Relaxed surfaces of RuB2 (Pmmn)

Miller indices refer to the conventional cell with roughly a = 2.9 Å, b = 4.6 Å, c = 4.0 Å. A slab's termination, or an adsorbate's site, needn't be the most stable one. Unless it was free, the lattice is the bulk crystal's, which may come from another functional.

A (110) slab (32 B and 16 Ru atoms), relaxed in HSE06+D4 with the first 24 atoms held:
48
Lattice="4.0388 5.4566 0 -4.0388 5.4566 0 0 0 22.6953" pbc="T T F"
B -1.441 2.868 6.105
B -2.598 5.597 6.105
B 1.441 5.597 6.105
B -1.441 8.325 6.105
Ru -0.617 0.963 6.506
Ru 0.617 3.691 6.506
Ru -0.617 6.419 6.506
Ru 0.617 9.148 6.506
B -1.442 4.465 6.775
B 2.596 4.465 6.775
B -2.596 7.193 6.775
B 1.442 7.193 6.775
B -2.573 4.084 8.393
B 1.466 4.084 8.393
B -1.466 6.812 8.393
B 2.573 6.812 8.393
Ru 0.61 2.121 8.899
Ru -0.61 4.849 8.899
Ru 3.428 4.849 8.899
Ru 0.61 7.578 8.899
B -1.473 2.903 9.355
B -2.566 5.631 9.355
B 1.473 5.631 9.355
B -1.473 8.359 9.355
B 1.462 2.552 10.805
B -1.462 5.28 10.805
B 2.577 5.28 10.805
B 1.462 8.008 10.805
Ru -0.615 3.335 11.258
Ru -3.424 6.063 11.258
Ru 0.615 6.063 11.258
Ru -0.615 8.792 11.258
B -2.583 4.107 11.737
B 1.456 4.107 11.737
B -1.456 6.835 11.737
B 2.583 6.835 11.737
B -1.438 3.722 13.308
B 2.601 3.722 13.308
B -2.601 6.451 13.308
B 1.438 6.451 13.308
Ru -0.615 1.776 13.61
Ru 0.615 4.505 13.61
Ru -0.615 7.233 13.61
Ru 0.615 9.961 13.61
B 1.425 2.6 13.961
B -1.425 5.328 13.961
B 2.614 5.328 13.961
B 1.425 8.057 13.961

A (110) slab with H2O added as an adsorbate (32 B, 2 H, 1 O and 16 Ru atoms), relaxed in HSE06+D4 with the first 24 atoms held:
51
Lattice="4.0388 5.4566 0 -4.0388 5.4566 0 0 0 22.6953" pbc="T T F"
B -1.441 2.868 6.105
B -2.598 5.597 6.105
B 1.441 5.597 6.105
B -1.441 8.325 6.105
Ru -0.617 0.963 6.506
Ru 0.617 3.691 6.506
Ru -0.617 6.419 6.506
Ru 0.617 9.148 6.506
B -1.442 4.465 6.775
B 2.596 4.465 6.775
B -2.596 7.193 6.775
B 1.442 7.193 6.775
B -2.573 4.084 8.393
B 1.466 4.084 8.393
B -1.466 6.812 8.393
B 2.573 6.812 8.393
Ru 0.61 2.121 8.899
Ru -0.61 4.849 8.899
Ru 3.428 4.849 8.899
Ru 0.61 7.578 8.899
B -1.473 2.903 9.355
B -2.566 5.631 9.355
B 1.473 5.631 9.355
B -1.473 8.359 9.355
B 1.463 2.544 10.804
B -1.456 5.281 10.807
B 2.584 5.275 10.813
B 1.47 7.995 10.805
Ru -0.609 3.336 11.242
Ru -3.419 6.066 11.255
Ru 0.622 6.055 11.274
Ru -0.604 8.772 11.255
B -2.58 4.109 11.719
B 1.469 4.099 11.745
B -1.453 6.828 11.754
B 2.581 6.822 11.765
B -1.458 3.717 13.288
B 2.595 3.744 13.272
B -2.61 6.45 13.319
B 1.465 6.405 13.342
Ru -0.608 1.796 13.609
Ru 0.57 4.454 13.595
Ru -0.618 7.231 13.629
Ru 0.61 9.949 13.573
B 1.428 2.609 14.005
B -1.456 5.321 13.981
B 1.412 8.047 13.961
B 2.563 5.284 14.208
O 2.528 5.13 15.797
H 1.885 4.409 15.951
H 3.415 4.826 16.058

A (110) slab with NH3 added as an adsorbate (32 B, 3 H, 1 N and 16 Ru atoms), relaxed in HSE06+D4 with the first 24 atoms held:
52
Lattice="4.0388 5.4566 0 -4.0388 5.4566 0 0 0 22.6953" pbc="T T F"
B -1.441 2.868 6.105
B -2.598 5.597 6.105
B 1.441 5.597 6.105
B -1.441 8.325 6.105
Ru -0.617 0.963 6.506
Ru 0.617 3.691 6.506
Ru -0.617 6.419 6.506
Ru 0.617 9.148 6.506
B -1.442 4.465 6.775
B 2.596 4.465 6.775
B -2.596 7.193 6.775
B 1.442 7.193 6.775
B -2.573 4.084 8.393
B 1.466 4.084 8.393
B -1.466 6.812 8.393
B 2.573 6.812 8.393
Ru 0.61 2.121 8.899
Ru -0.61 4.849 8.899
Ru 3.428 4.849 8.899
Ru 0.61 7.578 8.899
B -1.473 2.903 9.355
B -2.566 5.631 9.355
B 1.473 5.631 9.355
B -1.473 8.359 9.355
B 1.462 2.544 10.807
B -1.455 5.282 10.806
B 2.584 5.274 10.813
B 1.472 8 10.806
Ru -0.607 3.343 11.238
Ru -3.419 6.063 11.256
Ru 0.624 6.057 11.274
Ru -0.603 8.77 11.252
B -2.581 4.11 11.723
B 1.476 4.099 11.751
B -1.453 6.829 11.754
B 2.587 6.824 11.759
B -1.451 3.717 13.283
B 2.605 3.748 13.295
B -2.601 6.449 13.326
B 1.482 6.4 13.32
Ru -0.595 1.799 13.597
Ru 0.57 4.454 13.593
Ru -0.604 7.228 13.632
Ru 0.626 9.947 13.577
B 1.435 2.608 14.002
B -1.448 5.321 13.988
B 1.433 8.038 13.969
B 2.571 5.287 14.23
N 2.501 5.224 15.824
H 2.261 4.274 16.104
H 1.765 5.852 16.145
H 3.387 5.495 16.241
